Relaxed structures: Ge/In0.1875Al0.625Ga0.1875P on Ge(110)

Each layer is strained to the substrate's lattice, and an alloy is one quasirandom cell.

Bulk In0.1875Al0.625Ga0.1875P, strained in its (110) plane (10 Al, 3 Ga, 3 In and 16 P atoms), relaxed in r2SCAN+rVV10:
32
Lattice="7.9903 0 0 0 11.3 0 0 0 7.7349" pbc="T T T"
P 2.096 4.168 0.968
P 5.899 4.169 0.967
In 0.001 5.629 0.967
Ga 3.998 5.634 0.963
P 1.999 9.72 0.969
P 5.991 9.722 0.968
In 3.996 11.279 0.965
In 7.989 11.279 0.966
Al 2.014 2.841 2.946
Al 5.975 2.836 2.942
P 3.996 7.047 2.916
Al 5.978 8.432 2.947
P 3.995 1.488 3.006
P 7.989 1.513 2.991
P 0 7.135 3.008
Al 2.012 8.436 2.951
Al 7.988 0.008 4.835
P 1.995 4.296 4.836
P 5.994 4.295 4.828
Al 3.996 5.636 4.834
Al 7.988 5.648 4.836
P 2.008 9.925 4.837
P 5.982 9.922 4.829
Al 3.997 11.295 4.836
P 0.001 1.513 6.679
P 3.993 1.489 6.665
Al 2.014 2.844 6.726
Ga 5.976 2.845 6.722
P 0.002 7.133 6.664
Al 2.011 8.44 6.722
Ga 5.979 8.438 6.719
P 3.994 7.048 6.75

A superlattice of the two layers (20 Al, 6 Ga, 64 Ge, 6 In and 32 P atoms), relaxed in r2SCAN:
128
Lattice="7.9903 0 0 0 11.3 0 0 0 31.4505" pbc="T T T"
Ge 1.996 4.275 0.91
Ge 5.993 4.285 0.926
Ge 1.999 9.927 0.913
Ge 5.992 9.936 0.93
Ge 0.005 0.061 0.977
Ge 3.991 0.063 0.984
Ge 0.004 5.713 0.981
Ge 3.99 5.714 0.96
Ge 0.001 1.534 2.945
Ge 3.993 1.533 2.949
Ge 0.001 7.181 2.949
Ge 3.993 7.179 2.94
Ge 1.998 2.958 2.967
Ge 5.991 2.95 2.972
Ge 1.998 8.604 2.966
Ge 5.992 8.596 2.971
Ge 0 0.113 4.945
Ge 3.994 0.112 4.944
Ge 0 5.762 4.944
Ge 3.994 5.761 4.945
Ge 1.996 4.347 4.976
Ge 5.992 4.349 4.975
Ge 1.997 9.996 4.975
Ge 5.991 9.997 4.975
Ge 3.994 1.526 6.941
Ge 7.989 1.526 6.946
Ge 7.989 7.173 6.942
Ge 1.997 2.94 6.977
Ge 5.991 2.94 6.976
Ge 3.994 7.171 6.951
Ge 1.997 8.586 6.976
Ge 5.991 8.586 6.975
Ge 3.994 0.114 8.934
Ge 7.989 0.112 8.941
Ge 7.989 5.765 8.938
Ge 1.995 4.35 8.982
Ge 5.992 4.35 8.981
Ge 3.994 5.766 8.96
Ge 1.997 10.001 8.976
Ge 5.99 10.001 8.975
Ge 3.994 1.525 10.923
Ge 7.989 1.511 10.942
Ge 7.989 7.184 10.924
Ge 1.993 2.932 10.985
Ge 5.994 2.932 10.985
Ge 3.994 7.189 10.956
Ge 1.994 8.599 10.989
Ge 5.993 8.599 10.989
Ge 3.994 0.126 12.913
Ge 3.994 5.774 12.946
Ge 7.989 5.775 12.906
Ge 7.989 0.125 12.955
Ge 1.997 4.369 12.979
Ge 5.99 4.369 12.978
Ge 2.005 10.008 13.008
Ge 5.983 10.007 13.008
Ge 3.994 1.495 14.912
Ge 7.989 1.528 14.948
Ge 7.989 7.133 14.91
Ge 2.015 2.918 14.962
Ge 5.973 2.917 14.961
Ge 3.994 7.044 15.026
Ge 2.018 8.497 14.964
Ge 5.97 8.497 14.964
P 2.09 4.098 17.014
P 5.899 4.099 17.013
In 0 5.568 16.969
Ga 3.995 5.557 16.995
P 1.997 9.652 17.014
P 5.992 9.653 17.013
In -0.001 11.215 16.974
In 3.994 11.216 16.965
P -0.001 1.406 19.033
P 3.996 1.379 19.044
Al 2.014 2.714 18.964
Al 5.976 2.713 18.962
P 3.996 6.943 18.961
P 7.989 7.027 19.047
Al 2.011 8.312 18.968
Al 5.979 8.312 18.967
P 1.997 4.189 20.839
P 5.994 4.188 20.835
P 2.008 9.82 20.838
P 5.984 9.817 20.835
Al 3.997 5.526 20.861
Al 7.989 5.536 20.862
Al 3.998 11.183 20.862
Al 7.989 11.197 20.861
P 0.004 1.402 22.702
P 3.994 1.376 22.692
Al 2.015 2.733 22.726
Ga 5.978 2.733 22.725
P 0.005 7.021 22.691
Al 2.012 8.332 22.72
Ga 5.983 8.328 22.72
P 3.995 6.943 22.766
P 2.098 4.061 24.696
P 5.901 4.061 24.699
In 0.002 5.522 24.733
Ga 4 5.522 24.703
P 2 9.615 24.696
P 5.994 9.615 24.7
In 0.001 11.175 24.728
In 3.998 11.175 24.735
Al 2.018 2.74 26.67
Al 5.976 2.735 26.672
P 3.998 6.935 26.653
Al 2.015 8.322 26.665
Al 5.98 8.318 26.667
P 0.002 1.421 26.753
P 3.997 1.389 26.782
P 0.002 7.026 26.785
P 2.005 9.823 28.519
P 5.988 9.818 28.518
P 1.998 4.186 28.551
P 5.994 4.181 28.55
Al 4.001 5.526 28.57
Al 7.987 5.529 28.612
Al 4.001 11.176 28.601
Al 7.987 11.182 28.57
P 7.986 1.358 30.448
Al 1.996 2.725 30.432
P 3.999 7.03 30.431
Al 1.997 8.39 30.425
P 4 1.367 30.462
Ga 5.995 2.75 30.465
P 7.986 7.027 30.465
Ga 5.994 8.414 30.459
